Relaxed point defects in Tb6Zr6N11 (C2/m)

Each is one defect in a periodic cell, named by the atoms that it adds and removes. Nearby atoms may have rearranged, and its site needn't be the most stable one. Unless it was free, the lattice is the bulk crystal's, which may come from another functional.

O in place of one N atom (N32OTb18Zr18), relaxed in r2SCAN:
69
Lattice="0 10.0649 0 8.7173 -5.0325 0.0013 10.6555 -15.0974 -11.0187" pbc="T T T"
N 13.563 -10.065 -11.017
Tb 15.496 -13.424 -9.619
Tb 12.588 -11.738 -9.616
Tb 9.688 -10.065 -9.551
Tb 12.588 -8.392 -9.616
Tb 9.675 -6.724 -9.591
Tb 15.496 -6.706 -9.619
Tb 9.675 -3.341 -9.591
Tb 15.501 -10.065 -9.549
Tb 12.617 -5.032 -9.52
N 14.529 -11.744 -8.069
N 11.627 -10.065 -8.065
N 8.721 -8.37 -8.092
N 14.529 -8.385 -8.069
N 11.622 -6.711 -8.076
N 8.728 -5.032 -8.08
N 14.524 -5.032 -8.083
N 11.622 -3.354 -8.076
N 8.721 -1.695 -8.092
Zr 7.629 0 -6.851
Zr 13.619 -13.312 -6.842
Zr 13.44 -10.065 -6.838
Zr 10.713 -8.288 -6.839
Zr 7.807 -6.813 -6.844
Zr 13.619 -6.818 -6.842
Zr 10.537 -5.032 -6.838
Zr 7.807 -3.252 -6.844
Zr 10.713 -1.777 -6.839
N 6.779 -8.385 -5.512
N 12.594 -8.385 -5.505
N 9.686 -6.713 -5.509
N 9.686 -3.352 -5.509
N 6.779 -1.679 -5.512
N 12.594 -1.679 -5.505
Zr 11.744 -10.065 -4.167
Zr 8.66 -8.288 -4.178
Zr 11.566 -6.813 -4.173
Zr 8.836 -5.032 -4.18
Zr 11.566 -3.252 -4.173
Zr 5.754 -3.247 -4.175
Zr 8.66 -1.777 -4.178
Zr 5.933 0 -4.179
Zr 5.754 3.247 -4.175
N 7.745 0 -2.953
N 10.652 -8.37 -2.926
N 7.751 -6.711 -2.941
N 4.848 -5.032 -2.935
N 10.645 -5.032 -2.938
N 7.751 -3.354 -2.941
N 4.844 -1.679 -2.949
N 10.652 -1.695 -2.926
N 4.844 1.679 -2.949
Tb 6.756 -5.032 -1.497
Tb 3.872 0 -1.469
Tb 9.685 0 -1.467
Tb 9.698 -6.724 -1.427
Tb 3.877 -3.359 -1.399
Tb 9.698 -3.341 -1.427
Tb 6.784 -1.673 -1.402
Tb 6.784 1.673 -1.402
Tb 3.877 3.359 -1.399
N 2.888 -1.666 0.001
O 0 0 0
N 5.81 0 -0.001
N 2.888 1.666 0.001
N 0 3.34 0
N 5.829 3.367 0
N 0 6.725 0
N 5.829 6.698 0
